Relaxed structures: CdAlAsSe

In CdAlAsSe, one Al atom in 7 was replaced by Ga, Sn or Hg. All runs used one cell of 28 atoms, in which the atoms and the lattice relaxed.

Ga substituting for Al in CdAlAsSe (R3m), 1 in 7, relaxed in r2SCAN (VASP):
{"group": "R3", "cell": {"a": 10.899, "c": 20.758}, "sites": [["Al", "9b", 0.0481, 0.8102, 0.0294], ["Al", "9b", 0.1426, 0.4286, 0.3627], ["As", "3a", 0, 0, 0.7311], ["As", "9b", 0.0478, 0.8086, 0.3982], ["As", "9b", 0.1431, 0.4284, 0.7311], ["Cd", "3a", 0, 0, 0.8565], ["Cd", "9b", 0.0477, 0.8093, 0.5236], ["Cd", "9b", 0.1437, 0.4299, 0.8565], ["Ga", "3a", 0, 0, 0.365], ["Se", "3a", 0, 0, 0.2462], ["Se", "9b", 0.0483, 0.81, 0.9129], ["Se", "9b", 0.1427, 0.4284, 0.2463]]}

Ga substituting for Al in CdAlAsSe (R3m), 1 in 7, relaxed in PBEsol (VASP):
{"group": "R3", "cell": {"a": 10.886, "c": 20.614}, "sites": [["Al", "9b", 0.0474, 0.2381, 0.7324], ["Al", "9b", 0.1435, 0.7149, 0.0657], ["As", "3a", 0, 0, 0.6972], ["As", "9b", 0.0481, 0.2383, 0.3638], ["As", "9b", 0.1424, 0.7143, 0.6968], ["Cd", "3a", 0, 0, 0.5716], ["Cd", "9b", 0.0472, 0.2367, 0.2382], ["Cd", "9b", 0.1426, 0.7144, 0.5712], ["Ga", "3a", 0, 0, 0.0636], ["Se", "3a", 0, 0, 0.183], ["Se", "9b", 0.0476, 0.2383, 0.85], ["Se", "9b", 0.1433, 0.7149, 0.1833]]}

Ga substituting for Al in CdAlAsSe (R3m), 1 in 7, relaxed in HSE06 (VASP):
{"group": "R3", "cell": {"a": 10.913, "c": 20.75}, "sites": [["Al", "9b", 0.0473, 0.238, 0.7326], ["Al", "9b", 0.1434, 0.7146, 0.0659], ["As", "3a", 0, 0, 0.6975], ["As", "9b", 0.0479, 0.2382, 0.3642], ["As", "9b", 0.1419, 0.7145, 0.697], ["Cd", "3a", 0, 0, 0.5718], ["Cd", "9b", 0.0473, 0.237, 0.2384], ["Cd", "9b", 0.1425, 0.7144, 0.5713], ["Ga", "3a", 0, 0, 0.0638], ["Se", "3a", 0, 0, 0.1827], ["Se", "9b", 0.0477, 0.2383, 0.8492], ["Se", "9b", 0.1434, 0.7149, 0.1825]]}

Sn substituting for Al in CdAlAsSe (R3m), 1 in 7, relaxed in r2SCAN (VASP):
{"group": "R3", "cell": {"a": 11.038, "c": 20.807}, "sites": [["Al", "9b", 0.0413, 0.8092, 0.03], ["Al", "9b", 0.1432, 0.4339, 0.3621], ["As", "3a", 0, 0, 0.731], ["As", "9b", 0.0538, 0.792, 0.4008], ["As", "9b", 0.1389, 0.4299, 0.73], ["Cd", "3a", 0, 0, 0.8566], ["Cd", "9b", 0.0497, 0.807, 0.526], ["Cd", "9b", 0.14, 0.425, 0.8552], ["Se", "3a", 0, 0, 0.2378], ["Se", "9b", 0.0501, 0.8126, 0.9136], ["Se", "9b", 0.144, 0.4288, 0.2453], ["Sn", "3a", 0, 0, 0.3664]]}

Sn substituting for Al in CdAlAsSe (R3m), 1 in 7, relaxed in PBEsol (VASP):
{"group": "R3", "cell": {"a": 11.015, "c": 20.671}, "sites": [["Al", "9b", 0.0416, 0.8093, 0.0302], ["Al", "9b", 0.1429, 0.4339, 0.3621], ["As", "3a", 0, 0, 0.7315], ["As", "9b", 0.0537, 0.7933, 0.401], ["As", "9b", 0.1391, 0.4298, 0.7304], ["Cd", "3a", 0, 0, 0.8573], ["Cd", "9b", 0.05, 0.8075, 0.5264], ["Cd", "9b", 0.1402, 0.425, 0.8558], ["Se", "3a", 0, 0, 0.2371], ["Se", "9b", 0.0499, 0.8124, 0.9126], ["Se", "9b", 0.1441, 0.4286, 0.2443], ["Sn", "3a", 0, 0, 0.3662]]}

Sn substituting for Al in CdAlAsSe (R3m), 1 in 7, relaxed in HSE06 (VASP):
{"group": "R3", "cell": {"a": 11.053, "c": 20.798}, "sites": [["Al", "9b", 0.0412, 0.8091, 0.03], ["Al", "9b", 0.1432, 0.4339, 0.362], ["As", "3a", 0, 0, 0.731], ["As", "9b", 0.0536, 0.793, 0.4006], ["As", "9b", 0.1389, 0.4299, 0.73], ["Cd", "3a", 0, 0, 0.8571], ["Cd", "9b", 0.0497, 0.8069, 0.5263], ["Cd", "9b", 0.14, 0.4251, 0.8556], ["Se", "3a", 0, 0, 0.2377], ["Se", "9b", 0.0501, 0.8126, 0.9134], ["Se", "9b", 0.1441, 0.4289, 0.2451], ["Sn", "3a", 0, 0, 0.366]]}

Hg substituting for Al in CdAlAsSe (R3m), 1 in 7, relaxed in r2SCAN (VASP):
{"group": "R3", "cell": {"a": 10.948, "c": 20.915}, "sites": [["Al", "9b", 0.0461, 0.2362, 0.3059], ["Al", "9b", 0.1431, 0.7109, 0.6379], ["As", "3a", 0, 0, 0.2694], ["As", "9b", 0.0449, 0.2385, 0.9365], ["As", "9b", 0.1283, 0.7182, 0.2654], ["Cd", "3a", 0, 0, 0.1443], ["Cd", "9b", 0.0452, 0.2332, 0.8118], ["Cd", "9b", 0.1389, 0.7167, 0.1414], ["Hg", "3a", 0, 0, 0.6255], ["Se", "3a", 0, 0, 0.758], ["Se", "9b", 0.0485, 0.2381, 0.4216], ["Se", "9b", 0.1479, 0.7196, 0.7533]]}

Hg substituting for Al in CdAlAsSe (R3m), 1 in 7, relaxed in PBEsol (VASP):
{"group": "R3", "cell": {"a": 10.92, "c": 20.79}, "sites": [["Al", "9b", 0.0466, 0.2364, 0.3058], ["Al", "9b", 0.1429, 0.7111, 0.6377], ["As", "3a", 0, 0, 0.2688], ["As", "9b", 0.0451, 0.2387, 0.936], ["As", "9b", 0.1301, 0.7177, 0.2651], ["Cd", "3a", 0, 0, 0.1437], ["Cd", "9b", 0.0452, 0.2334, 0.8114], ["Cd", "9b", 0.1389, 0.7168, 0.141], ["Hg", "3a", 0, 0, 0.6272], ["Se", "3a", 0, 0, 0.7582], ["Se", "9b", 0.0486, 0.2382, 0.4225], ["Se", "9b", 0.1479, 0.7198, 0.7542]]}

Hg substituting for Al in CdAlAsSe (R3m), 1 in 7, relaxed in HSE06 (VASP):
{"group": "R3", "cell": {"a": 10.96, "c": 20.92}, "sites": [["Al", "9b", 0.0443, 0.8094, 0.0287], ["Al", "9b", 0.1435, 0.4304, 0.3607], ["As", "3a", 0, 0, 0.731], ["As", "9b", 0.0512, 0.7957, 0.4013], ["As", "9b", 0.1396, 0.428, 0.7302], ["Cd", "3a", 0, 0, 0.8565], ["Cd", "9b", 0.0497, 0.8056, 0.5257], ["Cd", "9b", 0.1448, 0.4326, 0.8552], ["Hg", "3a", 0, 0, 0.3722], ["Se", "3a", 0, 0, 0.2409], ["Se", "9b", 0.0525, 0.8141, 0.9132], ["Se", "9b", 0.1436, 0.4287, 0.245]]}
